Relaxed surfaces of CuGaPt2 (P4/mmm)

Miller indices refer to the conventional cell with roughly a = 4.0 Å, c = 3.5 Å. A slab's termination, or an adsorbate's site, needn't be the most stable one. Unless it was free, the lattice is the bulk crystal's, which may come from another functional.

A (111) slab (4 Cu, 4 Ga and 8 Pt atoms), relaxed in r2SCAN:
16
Lattice="5.3226 0 0 2.366 4.7678 0 0 0 20.8218" pbc="T T F"
Ga 1.265 0.784 7.002
Cu 5.098 3.162 6.991
Pt 3.911 0.772 7.258
Pt 2.43 3.16 7.258
Pt 5.666 1.878 9.243
Pt 4.201 4.241 9.243
Cu 2.991 1.855 9.437
Ga 6.836 4.239 9.393
Cu 0.556 0.345 11.384
Ga 4.399 2.728 11.429
Pt 3.203 0.321 11.579
Pt 1.712 2.727 11.579
Pt 4.959 1.428 13.563
Pt 3.483 3.808 13.563
Ga 2.283 1.415 13.82
Cu 6.137 3.806 13.831

A (111) slab with H added as an adsorbate (12 Cu, 12 Ga, 1 H and 24 Pt atoms), relaxed in r2SCAN with the first 24 atoms held:
49
Lattice="7.6886 4.7678 0 -0.5905 9.5356 0 0 0 20.8218" pbc="T T F"
Cu 5.098 3.162 5.741
Cu 2.142 7.929 5.741
Cu 7.464 7.929 5.741
Ga 1.265 0.784 5.752
Ga 3.631 5.552 5.752
Ga 5.997 10.32 5.752
Pt 2.43 3.16 6.008
Pt 0.954 5.54 6.008
Pt 6.277 5.54 6.008
Pt 4.796 7.928 6.008
Pt 3.32 10.308 6.008
Pt 7.162 12.695 6.008
Pt 0.344 1.878 7.993
Pt 4.201 4.241 7.993
Pt 2.71 6.646 7.993
Pt 1.245 9.008 7.993
Pt 6.568 9.008 7.993
Pt 5.076 11.414 7.993
Ga 1.514 4.239 8.143
Ga 6.836 4.239 8.143
Ga 3.88 9.007 8.143
Cu 2.991 1.855 8.187
Cu 0.034 6.622 8.187
Cu 5.357 6.622 8.187
Cu 2.906 5.129 10.148
Cu -0.027 9.859 10.148
Cu 5.284 9.878 10.141
Ga 4.394 2.725 10.177
Ga 1.43 7.488 10.214
Ga 6.76 7.492 10.177
Pt 1.705 2.723 10.314
Pt 0.251 5.091 10.331
Pt 5.563 5.084 10.314
Pt 4.067 7.495 10.321
Pt 2.609 9.847 10.321
Pt 6.447 12.265 10.331
Pt 3.44 3.796 12.303
Pt 7.295 6.162 12.303
Pt 5.811 8.541 12.313
Pt 4.321 10.944 12.313
Pt 1.972 6.164 12.398
Pt 0.485 8.562 12.398
Ga 6.932 10.9 12.535
Ga 2.243 1.417 12.559
Cu 0.777 3.77 12.57
Cu 6.088 3.788 12.57
Ga 4.632 6.147 12.559
Cu 3.179 8.573 12.596
H 1.691 7.65 13.376

A (111) slab with S added as an adsorbate (12 Cu, 12 Ga, 24 Pt and 1 S atoms), relaxed in r2SCAN with the first 24 atoms held:
49
Lattice="7.6886 4.7678 0 -0.5905 9.5356 0 0 0 20.8218" pbc="T T F"
Cu 5.098 3.162 5.741
Cu 2.142 7.929 5.741
Cu 7.464 7.929 5.741
Ga 1.265 0.784 5.752
Ga 3.631 5.552 5.752
Ga 5.997 10.32 5.752
Pt 2.43 3.16 6.008
Pt 0.954 5.54 6.008
Pt 6.277 5.54 6.008
Pt 4.796 7.928 6.008
Pt 3.32 10.308 6.008
Pt 7.162 12.695 6.008
Pt 0.344 1.878 7.993
Pt 4.201 4.241 7.993
Pt 2.71 6.646 7.993
Pt 1.245 9.008 7.993
Pt 6.568 9.008 7.993
Pt 5.076 11.414 7.993
Ga 1.514 4.239 8.143
Ga 6.836 4.239 8.143
Ga 3.88 9.007 8.143
Cu 2.991 1.855 8.187
Cu 0.034 6.622 8.187
Cu 5.357 6.622 8.187
Cu 5.287 9.88 10.134
Ga 4.392 2.737 10.171
Cu 2.896 5.154 10.164
Ga 1.427 7.486 10.248
Ga 6.771 7.485 10.171
Cu -0.009 9.838 10.164
Pt 1.712 2.725 10.297
Pt 0.262 5.092 10.333
Pt 5.568 5.09 10.297
Pt 4.054 7.496 10.341
Pt 2.603 9.835 10.341
Pt 6.453 12.274 10.333
Pt 3.415 3.802 12.308
Pt 7.289 6.136 12.308
Pt 5.821 8.514 12.297
Pt 4.301 10.965 12.297
Ga 2.209 1.425 12.525
Pt 1.871 6.107 12.464
Ga 4.624 6.113 12.525
Pt 0.389 8.496 12.464
Ga 6.862 10.856 12.512
Cu 0.764 3.724 12.573
Cu 6.041 3.797 12.573
Cu 3.245 8.613 12.685
S 1.842 7.743 14.142

A (111) slab with S added as an adsorbate (12 Cu, 12 Ga, 24 Pt and 1 S atoms), relaxed in r2SCAN with the first 24 atoms held:
49
Lattice="7.6886 4.7678 0 -0.5905 9.5356 0 0 0 20.8218" pbc="T T F"
Cu 5.098 3.162 5.741
Cu 2.142 7.929 5.741
Cu 7.464 7.929 5.741
Ga 1.265 0.784 5.752
Ga 3.631 5.552 5.752
Ga 5.997 10.32 5.752
Pt 2.43 3.16 6.008
Pt 0.954 5.54 6.008
Pt 6.277 5.54 6.008
Pt 4.796 7.928 6.008
Pt 3.32 10.308 6.008
Pt 7.162 12.695 6.008
Pt 0.344 1.878 7.993
Pt 4.201 4.241 7.993
Pt 2.71 6.646 7.993
Pt 1.245 9.008 7.993
Pt 6.568 9.008 7.993
Pt 5.076 11.414 7.993
Ga 1.514 4.239 8.143
Ga 6.836 4.239 8.143
Ga 3.88 9.007 8.143
Cu 2.991 1.855 8.187
Cu 0.034 6.622 8.187
Cu 5.357 6.622 8.187
Cu 2.9 5.123 10.106
Cu 5.288 9.856 10.106
Cu 0.542 0.336 10.18
Ga 4.425 2.744 10.164
Ga 1.428 7.529 10.187
Ga 6.789 7.468 10.187
Pt 0.245 5.054 10.306
Pt 5.565 5.129 10.325
Pt 4.046 7.509 10.306
Pt 6.478 12.241 10.325
Pt 1.716 2.695 10.372
Pt 2.586 9.875 10.372
Pt 3.514 3.902 12.277
Pt 1.967 6.187 12.299
Pt 5.826 8.547 12.299
Pt 4.467 10.949 12.277
Pt 7.173 6.12 12.413
Pt 0.392 8.472 12.413
Ga 2.613 1.621 12.636
Cu 0.778 3.8 12.561
Cu 6.071 3.764 12.569
Ga 4.592 6.238 12.592
Cu 3.159 8.543 12.561
Ga 7.038 10.877 12.592
S 1.069 0.663 13.997
